Relaxed structures from a DFT study of Sn on Si's site in free-standing monolayer MoSi2N4

They can include metastable forms and reference structures, such as a clean host or a free molecule. Learned potentials proposed many of the starting structures, and made any amorphous part.

A slab (Mo36N144Si71Sn), relaxed in r2SCAN+rVV10:
252
Lattice="17.3378 0 0 -8.6689 15.015 0 0 0 23" pbc="T T F"
N 1.445 0.834 7.95
N 4.332 0.835 7.947
N 7.222 0.835 7.94
N 10.115 0.835 7.94
N 13.005 0.835 7.947
N 15.892 0.834 7.95
N 0 3.338 7.95
N 5.777 3.337 7.941
N 8.669 3.337 7.936
N 11.56 3.337 7.942
N -1.444 5.838 7.947
N 1.444 5.838 7.947
N 4.333 5.838 7.941
N 7.223 5.839 7.934
N 10.114 5.839 7.934
N 13.004 5.838 7.941
N -2.89 8.341 7.94
N 0 8.34 7.943
N 2.889 8.341 7.94
N 5.779 8.342 7.936
N 8.669 8.342 7.934
N 11.558 8.342 7.936
N -4.336 10.845 7.94
N -1.446 10.844 7.941
N 1.445 10.844 7.941
N 4.335 10.845 7.94
N 7.225 10.846 7.941
N 10.112 10.846 7.941
N -5.781 13.348 7.947
N -2.892 13.348 7.943
N 0 13.347 7.941
N 2.891 13.348 7.943
N 5.78 13.348 7.947
N 2.887 3.336 7.951
N 14.45 3.336 7.951
N 8.669 13.349 7.951
Si 0 1.669 8.442
Si 2.889 1.668 8.448
Si 5.778 1.669 8.438
Si 8.669 1.669 8.433
Si 11.559 1.669 8.438
Si 14.448 1.668 8.448
Si -1.444 4.171 8.448
Si 1.444 4.171 8.448
Si 4.333 4.17 8.441
Si 7.223 4.171 8.432
Si 10.114 4.171 8.432
Si 13.004 4.17 8.441
Si -2.89 6.673 8.438
Si 0 6.672 8.443
Si 2.889 6.673 8.438
Si 5.779 6.673 8.432
Si 8.669 6.674 8.429
Si 11.558 6.673 8.432
Si -4.335 9.176 8.433
Si -1.445 9.175 8.436
Si 1.444 9.175 8.436
Si 4.334 9.176 8.433
Si 7.224 9.176 8.432
Si 10.113 9.176 8.432
Si -5.78 11.679 8.438
Si -2.891 11.679 8.436
Si 0 11.679 8.436
Si 2.89 11.679 8.436
Si 5.78 11.679 8.438
Si 8.669 11.68 8.441
Si -7.224 14.182 8.448
Si -4.336 14.182 8.442
Si -1.446 14.181 8.436
Si 1.445 14.181 8.436
Si 4.335 14.182 8.443
Si 7.224 14.182 8.448
N 0 1.669 10.174
N 2.89 1.667 10.183
N 5.777 1.669 10.172
N 8.669 1.669 10.167
N 11.56 1.669 10.173
N 14.447 1.667 10.184
N -1.444 4.172 10.184
N 1.444 4.172 10.184
N 4.332 4.17 10.176
N 7.223 4.172 10.166
N 10.114 4.172 10.166
N 13.006 4.17 10.176
N -2.89 6.671 10.173
N 0 6.672 10.177
N 2.889 6.671 10.173
N 5.78 6.672 10.166
N 8.669 6.674 10.164
N 11.557 6.672 10.166
N -4.335 9.176 10.167
N -1.445 9.176 10.171
N 1.444 9.175 10.171
N 4.334 9.176 10.167
N 7.225 9.176 10.166
N 10.112 9.176 10.166
N -5.781 11.68 10.172
N -2.89 11.679 10.171
N 0 11.679 10.171
N 2.89 11.679 10.171
N 5.781 11.68 10.173
N 8.669 11.681 10.176
N -7.223 14.181 10.183
N -4.337 14.182 10.177
N -1.446 14.181 10.171
N 1.445 14.181 10.171
N 4.336 14.182 10.178
N 7.222 14.181 10.184
Mo 0 -0.001 11.424
Mo 2.891 -0.001 11.43
Mo 5.78 0.001 11.417
Mo 8.669 0.001 11.413
Mo 11.557 0.001 11.417
Mo 14.447 -0.001 11.43
Mo -1.446 2.503 11.424
Mo 1.446 2.503 11.424
Mo 4.335 2.503 11.424
Mo 7.225 2.505 11.41
Mo 10.112 2.505 11.41
Mo 13.002 2.503 11.424
Mo -2.89 5.006 11.424
Mo 0 5.007 11.43
Mo 2.89 5.006 11.424
Mo 5.779 5.005 11.413
Mo 8.669 5.006 11.409
Mo 11.558 5.005 11.413
Mo -1.446 7.509 11.417
Mo 1.446 7.509 11.417
Mo 4.337 7.508 11.41
Mo 7.225 7.507 11.409
Mo 10.112 7.507 11.409
Mo 13.001 7.508 11.41
Mo -2.891 10.01 11.413
Mo 0 10.01 11.415
Mo 2.89 10.01 11.413
Mo 5.78 10.008 11.41
Mo 8.669 10.01 11.413
Mo 11.557 10.008 11.41
Mo -7.224 12.512 11.424
Mo -4.334 12.511 11.417
Mo -1.445 12.513 11.415
Mo 1.444 12.513 11.415
Mo 4.334 12.511 11.417
Mo 7.223 12.512 11.424
N 0 1.669 12.614
N 2.889 1.664 12.685
N 5.79 1.672 12.657
N 8.669 1.672 12.654
N 11.547 1.672 12.657
N 14.448 1.664 12.685
N -1.442 4.173 12.685
N 1.441 4.173 12.685
N 4.337 4.173 12.664
N 7.226 4.173 12.655
N 10.111 4.173 12.655
N 13 4.173 12.664
N -2.898 6.681 12.657
N 0 6.68 12.666
N 2.897 6.681 12.657
N 5.782 6.674 12.655
N 8.669 6.674 12.654
N 11.555 6.674 12.655
N -4.338 9.174 12.654
N -1.447 9.178 12.66
N 1.446 9.178 12.66
N 4.337 9.174 12.654
N 7.225 9.173 12.655
N 10.113 9.173 12.655
N -5.777 11.668 12.657
N -2.889 11.676 12.66
N 0 11.679 12.66
N 2.888 11.676 12.66
N 5.776 11.668 12.657
N 8.669 11.675 12.664
N -7.221 14.183 12.685
N -4.329 14.178 12.666
N -1.443 14.181 12.66
N 1.442 14.181 12.66
N 4.328 14.178 12.666
N 7.22 14.183 12.685
Si 2.962 1.653 14.421
Si 5.811 1.67 14.39
Si 8.669 1.671 14.387
Si 11.526 1.67 14.39
Si 14.375 1.653 14.421
Si -1.468 4.242 14.421
Si 1.467 4.242 14.421
Si 4.34 4.175 14.398
Si 7.227 4.175 14.389
Si 10.11 4.175 14.389
Si 12.997 4.175 14.398
Si -2.907 6.701 14.39
Si 0 6.7 14.402
Si 2.906 6.701 14.39
Si 5.784 6.674 14.389
Si 8.669 6.674 14.388
Si 11.553 6.674 14.389
Si -4.337 9.175 14.387
Si -1.447 9.184 14.394
Si 1.446 9.184 14.394
Si 4.336 9.175 14.387
Si 7.225 9.171 14.389
Si 10.112 9.171 14.389
Si -5.765 11.65 14.39
Si 5.764 11.65 14.39
Si -2.884 11.673 14.394
Si 0 11.679 14.394
Si 2.883 11.673 14.394
Si 8.669 11.671 14.398
Si -7.175 14.126 14.421
Si 7.174 14.126 14.421
Si -4.312 14.168 14.402
Si -1.438 14.179 14.394
Si 1.437 14.179 14.394
Si 4.311 14.168 14.402
Sn 0 1.668 14.64
N 4.4 0.823 14.896
N 7.241 0.832 14.89
N 10.096 0.832 14.89
N 12.937 0.823 14.896
N 2.893 3.339 14.903
N 5.787 3.339 14.888
N 8.669 3.339 14.885
N 11.55 3.339 14.888
N 14.444 3.339 14.904
N 4.34 5.846 14.888
N 7.226 5.841 14.886
N 10.111 5.841 14.886
N 12.997 5.846 14.888
N -1.468 5.902 14.896
N 1.467 5.902 14.896
N 5.781 8.341 14.885
N 8.669 8.339 14.886
N 11.556 8.341 14.885
N -2.896 8.358 14.89
N 0 8.362 14.894
N 2.895 8.358 14.89
N -4.324 10.831 14.89
N -1.442 10.846 14.892
N 1.441 10.846 14.892
N 4.323 10.831 14.89
N 7.221 10.836 14.888
N 10.116 10.836 14.888
N -5.737 13.296 14.896
N -2.872 13.337 14.894
N 0 13.343 14.892
N 2.872 13.337 14.894
N 5.736 13.295 14.896
N 8.669 13.342 14.903
N 1.678 0.699 15.065
N 15.659 0.699 15.066
N 0 3.607 15.065

A slab (Mo36N144Si71Sn), relaxed in r2SCAN+rVV10:
252
Lattice="17.3378 0 0 -8.6689 15.015 0 0 0 23" pbc="T T F"
N 1.449 0.832 7.338
N 7.223 0.835 7.347
N 10.115 0.835 7.347
N 15.888 0.832 7.338
N 0 3.342 7.338
N 8.669 3.338 7.345
N 7.224 5.839 7.343
N 10.114 5.839 7.343
N -2.89 8.341 7.347
N 0 8.341 7.346
N 2.889 8.341 7.347
N 5.78 8.342 7.345
N 8.669 8.342 7.343
N 11.558 8.342 7.345
N -4.336 10.845 7.347
N -1.445 10.844 7.344
N 1.445 10.844 7.344
N 4.335 10.845 7.347
N -2.89 13.347 7.346
N 0 13.347 7.344
N 2.89 13.347 7.346
N 4.334 0.835 7.353
N 13.004 0.835 7.352
N 2.887 3.335 7.356
N 5.777 3.337 7.35
N 11.561 3.337 7.35
N 14.451 3.335 7.356
N -1.445 5.839 7.353
N 1.444 5.839 7.352
N 4.333 5.837 7.35
N 13.004 5.837 7.35
N 7.225 10.847 7.35
N 10.112 10.847 7.35
N -5.78 13.347 7.353
N 5.779 13.347 7.352
N 8.669 13.35 7.356
Si 0 1.669 7.816
Si 5.778 1.669 7.845
Si 8.669 1.669 7.84
Si 11.559 1.669 7.845
Si 4.332 4.17 7.849
Si 7.223 4.172 7.841
Si 10.114 4.172 7.841
Si 13.006 4.169 7.849
Si -2.889 6.673 7.845
Si 0 6.674 7.846
Si 2.889 6.673 7.845
Si 5.779 6.673 7.841
Si 8.669 6.674 7.839
Si 11.558 6.673 7.841
Si -4.335 9.176 7.84
Si -1.445 9.176 7.841
Si 1.444 9.176 7.841
Si 4.335 9.176 7.84
Si 7.225 9.176 7.841
Si 10.113 9.176 7.841
Si -5.78 11.679 7.845
Si -2.89 11.679 7.841
Si 0 11.679 7.84
Si 2.889 11.679 7.841
Si 5.779 11.679 7.845
Si 8.669 11.682 7.849
Si -4.334 14.181 7.846
Si -1.445 14.181 7.841
Si 1.445 14.181 7.841
Si 4.334 14.181 7.846
Si 2.888 1.667 7.851
Si 14.45 1.667 7.851
Si -1.442 4.171 7.851
Si 1.442 4.171 7.851
Si -7.223 14.184 7.851
Si 7.223 14.184 7.851
N 0 1.669 9.541
N 2.891 1.662 9.588
N 5.778 1.667 9.58
N 8.669 1.668 9.574
N 11.559 1.667 9.58
N 14.446 1.663 9.588
N -1.44 4.175 9.588
N 1.44 4.176 9.588
N 4.327 4.167 9.585
N 7.222 4.172 9.575
N 10.115 4.172 9.575
N 13.01 4.167 9.585
N -2.888 6.674 9.58
N 0 6.679 9.58
N 2.888 6.674 9.58
N 5.779 6.672 9.575
N 8.669 6.674 9.573
N 11.559 6.672 9.575
N -4.334 9.176 9.574
N -1.444 9.179 9.575
N 1.444 9.178 9.575
N 4.334 9.176 9.574
N 7.225 9.177 9.575
N 10.112 9.177 9.575
N -5.778 11.68 9.58
N -2.887 11.678 9.575
N 0 11.679 9.575
N 2.887 11.678 9.575
N 5.778 11.68 9.58
N 8.669 11.686 9.585
N -7.218 14.183 9.588
N -4.33 14.179 9.58
N -1.443 14.179 9.575
N 1.443 14.179 9.575
N 4.33 14.179 9.58
N 7.218 14.183 9.588
Mo 0 0.021 10.828
Mo 8.669 -0.001 10.818
Mo -1.427 2.492 10.828
Mo 1.426 2.492 10.827
Mo 4.334 2.495 10.826
Mo 7.226 2.503 10.816
Mo 10.111 2.503 10.816
Mo 13.004 2.494 10.826
Mo -2.882 5.009 10.826
Mo 0 5.015 10.828
Mo 2.882 5.009 10.826
Mo 5.775 5.003 10.819
Mo 8.669 5.005 10.816
Mo 11.563 5.003 10.819
Mo -4.336 7.509 10.816
Mo -1.445 7.513 10.82
Mo 1.445 7.513 10.82
Mo 4.336 7.509 10.816
Mo 7.224 7.508 10.816
Mo 10.113 7.508 10.816
Mo -5.779 10.008 10.816
Mo -2.888 10.011 10.818
Mo 0 10.012 10.819
Mo 2.888 10.011 10.818
Mo 5.778 10.008 10.816
Mo 8.669 10.015 10.819
Mo -7.217 12.517 10.826
Mo -4.33 12.51 10.82
Mo -1.443 12.512 10.819
Mo 1.443 12.512 10.819
Mo 4.33 12.51 10.82
Mo 7.217 12.517 10.826
Mo -5.771 15.01 10.828
Mo -2.886 15.013 10.82
Mo 2.885 15.013 10.82
Mo 5.77 15.01 10.828
N 0 1.669 11.936
N 2.887 1.658 12.068
N 5.788 1.669 12.055
N 8.669 1.67 12.057
N 11.55 1.669 12.055
N 14.45 1.657 12.067
N -1.434 4.175 12.068
N 1.434 4.175 12.068
N 4.329 4.168 12.063
N 7.224 4.171 12.058
N 10.113 4.171 12.058
N 13.008 4.168 12.063
N -2.894 6.681 12.055
N 0 6.684 12.062
N 2.894 6.681 12.055
N 5.779 6.674 12.058
N 8.669 6.674 12.058
N 11.558 6.674 12.058
N -4.336 9.175 12.058
N -1.445 9.179 12.062
N 1.445 9.18 12.062
N 4.335 9.175 12.057
N 7.224 9.176 12.058
N 10.113 9.176 12.058
N -5.776 11.671 12.055
N -2.887 11.677 12.062
N 0 11.679 12.062
N 2.887 11.677 12.062
N 5.775 11.671 12.055
N 8.669 11.685 12.063
N -7.216 14.189 12.068
N -4.326 14.176 12.062
N -1.442 14.18 12.062
N 1.442 14.18 12.062
N 4.325 14.176 12.062
N 7.215 14.189 12.068
Si 2.857 1.65 13.826
Si 14.48 1.65 13.826
Si 5.781 1.668 13.795
Si 8.669 1.669 13.795
Si 11.556 1.668 13.795
Si -1.412 4.152 13.826
Si 1.412 4.153 13.826
Si 4.321 4.163 13.805
Si 7.221 4.171 13.796
Si 10.116 4.171 13.796
Si 13.016 4.163 13.805
Si -2.89 6.675 13.795
Si 0 6.668 13.807
Si 2.89 6.675 13.795
Si 5.778 6.671 13.796
Si 8.669 6.673 13.795
Si 11.559 6.671 13.796
Si -4.335 9.176 13.795
Si -1.445 9.175 13.8
Si 1.444 9.175 13.8
Si 4.335 9.176 13.795
Si 7.225 9.178 13.795
Si 10.112 9.178 13.796
Si -5.778 11.677 13.795
Si -2.891 11.679 13.8
Si 0 11.679 13.8
Si 2.89 11.679 13.8
Si 5.778 11.677 13.795
Si 8.669 11.694 13.805
Si -7.224 14.219 13.826
Si -4.34 14.184 13.807
Si -1.446 14.181 13.8
Si 1.445 14.181 13.8
Si 4.339 14.184 13.807
Si 7.224 14.219 13.826
N 4.356 0.838 14.277
N 7.229 0.836 14.287
N 10.108 0.836 14.287
N 12.981 0.838 14.277
N 2.884 3.334 14.298
N 5.779 3.339 14.286
N 8.669 3.339 14.286
N 11.558 3.338 14.286
N 14.453 3.334 14.298
N 4.336 5.839 14.286
N 7.225 5.84 14.288
N 10.113 5.84 14.288
N 13.001 5.839 14.286
N -1.459 5.856 14.277
N 1.459 5.857 14.277
N -2.894 8.346 14.287
N 0 8.345 14.292
N 2.893 8.346 14.287
N 5.781 8.341 14.286
N 8.669 8.341 14.288
N 11.557 8.341 14.286
N -4.334 10.839 14.287
N -1.445 10.845 14.292
N 1.444 10.845 14.292
N 4.333 10.839 14.286
N 7.225 10.843 14.285
N 10.112 10.843 14.285
N -5.772 13.326 14.277
N -2.887 13.345 14.292
N 0 13.347 14.292
N 2.886 13.345 14.291
N 5.771 13.326 14.277
N 8.669 13.353 14.298
N 1.548 0.775 14.413
N 15.79 0.775 14.414
N 0 3.456 14.413
Sn 0 1.669 15.662

A slab (Mo36N144Si71Sn, net moment 2 μB), relaxed in r2SCAN+rVV10:
252
Lattice="17.3378 0 0 -8.6689 15.015 0 0 0 23" pbc="T T F"
N 1.449 0.832 7.332
N 4.334 0.834 7.343
N 7.223 0.834 7.342
N 10.114 0.834 7.342
N 13.003 0.834 7.343
N 15.889 0.832 7.332
N 0 3.342 7.332
N 2.887 3.336 7.347
N 5.777 3.337 7.343
N 8.669 3.337 7.341
N 11.56 3.337 7.343
N 14.45 3.336 7.347
N -1.445 5.84 7.343
N 1.444 5.84 7.343
N 4.333 5.838 7.343
N 7.223 5.839 7.339
N 10.114 5.839 7.339
N 13.004 5.838 7.343
N -2.89 8.341 7.342
N 0 8.342 7.342
N 2.889 8.341 7.342
N 5.779 8.342 7.341
N 8.669 8.342 7.339
N 11.558 8.342 7.341
N -4.335 10.845 7.342
N -1.445 10.844 7.342
N 1.444 10.844 7.342
N 4.334 10.845 7.342
N 7.225 10.846 7.343
N 10.113 10.846 7.343
N -5.779 13.347 7.344
N -2.89 13.347 7.342
N 0 13.347 7.342
N 2.889 13.347 7.342
N 5.779 13.347 7.343
N 8.669 13.349 7.348
Si 0 1.669 7.816
Si 2.888 1.667 7.844
Si 5.777 1.668 7.838
Si 8.669 1.668 7.835
Si 11.56 1.668 7.838
Si 14.449 1.667 7.844
Si -1.443 4.171 7.844
Si 1.442 4.171 7.844
Si 4.331 4.169 7.842
Si 7.223 4.171 7.835
Si 10.115 4.171 7.835
Si 13.006 4.169 7.841
Si -2.889 6.672 7.838
Si 0 6.673 7.84
Si 2.888 6.672 7.838
Si 5.778 6.673 7.835
Si 8.669 6.673 7.833
Si 11.559 6.673 7.835
Si -4.335 9.176 7.835
Si -1.445 9.176 7.837
Si 1.444 9.176 7.837
Si 4.334 9.176 7.835
Si 7.224 9.177 7.835
Si 10.113 9.177 7.835
Si -5.78 11.68 7.838
Si -2.89 11.679 7.837
Si 0 11.679 7.837
Si 2.889 11.679 7.837
Si 5.779 11.68 7.838
Si 8.669 11.682 7.842
Si -7.223 14.183 7.844
Si -4.335 14.181 7.84
Si -1.446 14.181 7.837
Si 1.445 14.181 7.837
Si 4.335 14.181 7.84
Si 7.223 14.183 7.844
N 0 1.668 9.54
N 2.891 1.662 9.578
N 5.777 1.668 9.573
N 8.669 1.669 9.57
N 11.56 1.668 9.572
N 14.446 1.662 9.578
N -1.44 4.176 9.578
N 1.439 4.176 9.578
N 4.328 4.167 9.577
N 7.222 4.172 9.57
N 10.115 4.172 9.57
N 13.009 4.167 9.577
N -2.889 6.672 9.573
N 0 6.675 9.574
N 2.888 6.672 9.573
N 5.779 6.671 9.57
N 8.669 6.674 9.569
N 11.558 6.671 9.57
N -4.335 9.176 9.57
N -1.445 9.177 9.572
N 1.444 9.177 9.572
N 4.334 9.176 9.57
N 7.226 9.177 9.57
N 10.112 9.177 9.57
N -5.78 11.68 9.573
N -2.889 11.678 9.572
N 0 11.679 9.572
N 2.889 11.678 9.572
N 5.779 11.68 9.573
N 8.669 11.686 9.577
N -7.218 14.183 9.578
N -4.333 14.18 9.574
N -1.445 14.18 9.572
N 1.444 14.18 9.572
N 4.332 14.18 9.574
N 7.217 14.183 9.578
Mo 0 0.016 10.82
Mo 2.891 -0.001 10.823
Mo 5.779 0 10.815
Mo 8.669 0.001 10.813
Mo 11.558 0 10.814
Mo 14.446 -0.001 10.822
Mo -1.431 2.495 10.82
Mo 1.431 2.495 10.82
Mo 4.331 2.499 10.82
Mo 7.223 2.503 10.81
Mo 10.114 2.503 10.81
Mo 13.006 2.499 10.82
Mo -2.885 5.004 10.82
Mo 0 5.008 10.823
Mo 2.884 5.004 10.82
Mo 5.776 5.004 10.813
Mo 8.669 5.006 10.81
Mo 11.561 5.004 10.813
Mo -4.335 7.507 10.81
Mo -1.445 7.508 10.815
Mo 1.444 7.508 10.815
Mo 4.334 7.507 10.81
Mo 7.224 7.507 10.81
Mo 10.113 7.507 10.81
Mo -5.781 10.011 10.81
Mo -2.891 10.01 10.813
Mo 0 10.01 10.814
Mo 2.89 10.01 10.813
Mo 5.78 10.011 10.81
Mo 8.669 10.013 10.814
Mo -7.223 12.517 10.82
Mo -4.334 12.513 10.815
Mo -1.445 12.513 10.814
Mo 1.445 12.513 10.814
Mo 4.333 12.513 10.815
Mo 7.222 12.517 10.82
N -0.001 1.669 11.943
N 2.887 1.659 12.066
N 5.785 1.67 12.051
N 8.669 1.671 12.05
N 11.552 1.67 12.051
N 14.45 1.659 12.066
N -1.435 4.173 12.066
N 1.435 4.173 12.066
N 4.33 4.169 12.058
N 7.224 4.172 12.051
N 10.113 4.172 12.051
N 13.007 4.168 12.058
N -2.895 6.678 12.051
N 0 6.679 12.058
N 2.894 6.678 12.051
N 5.78 6.673 12.051
N 8.669 6.673 12.051
N 11.557 6.673 12.051
N -4.337 9.175 12.05
N -1.446 9.177 12.055
N 1.445 9.177 12.054
N 4.336 9.175 12.05
N 7.224 9.176 12.051
N 10.113 9.176 12.051
N -5.778 11.672 12.051
N -2.889 11.678 12.055
N 0 11.679 12.055
N 2.889 11.678 12.054
N 5.777 11.672 12.051
N 8.668 11.684 12.058
N -7.218 14.188 12.066
N -4.33 14.178 12.058
N -1.444 14.181 12.055
N 1.443 14.181 12.054
N 4.329 14.178 12.057
N 7.217 14.188 12.066
Si 2.856 1.649 13.822
Si 14.481 1.648 13.822
Si 5.78 1.667 13.79
Si 8.669 1.669 13.789
Si 11.557 1.667 13.79
Si -1.411 4.152 13.822
Si 1.411 4.153 13.822
Si 4.32 4.163 13.8
Si 7.221 4.17 13.79
Si 10.116 4.17 13.79
Si 13.017 4.163 13.8
Si -2.889 6.675 13.79
Si 0 6.666 13.803
Si 2.889 6.675 13.79
Si 5.777 6.671 13.79
Si 8.669 6.673 13.789
Si 11.56 6.671 13.79
Si -4.335 9.176 13.789
Si -1.445 9.175 13.794
Si 1.444 9.175 13.794
Si 4.334 9.176 13.789
Si 7.225 9.179 13.79
Si 10.112 9.179 13.79
Si -5.778 11.679 13.791
Si -2.891 11.679 13.794
Si 0 11.679 13.794
Si 2.89 11.679 13.794
Si 5.778 11.679 13.79
Si 8.669 11.695 13.799
Si -7.224 14.22 13.822
Si -4.341 14.185 13.803
Si -1.446 14.182 13.794
Si 1.446 14.182 13.794
Si 4.34 14.185 13.803
Si 7.223 14.22 13.822
N 4.357 0.837 14.275
N 7.229 0.836 14.281
N 10.108 0.836 14.281
N 12.98 0.837 14.275
N 2.885 3.334 14.294
N 5.78 3.339 14.28
N 8.669 3.339 14.279
N 11.557 3.339 14.28
N 14.452 3.334 14.293
N 4.336 5.839 14.28
N 7.225 5.84 14.28
N 10.113 5.84 14.28
N 13.001 5.839 14.28
N -1.459 5.857 14.275
N 1.458 5.858 14.275
N -2.894 8.346 14.281
N 0 8.346 14.285
N 2.893 8.346 14.281
N 5.781 8.341 14.279
N 8.669 8.341 14.28
N 11.557 8.341 14.279
N -4.333 10.839 14.281
N -1.445 10.845 14.284
N 1.444 10.845 14.284
N 4.332 10.839 14.281
N 7.225 10.843 14.28
N 10.112 10.843 14.28
N -5.771 13.326 14.275
N -2.887 13.345 14.285
N 0 13.347 14.284
N 2.886 13.345 14.285
N 5.77 13.326 14.275
N 8.669 13.352 14.293
N 1.55 0.774 14.414
N 15.788 0.774 14.414
N 0 3.458 14.413
Sn 0 1.669 15.668
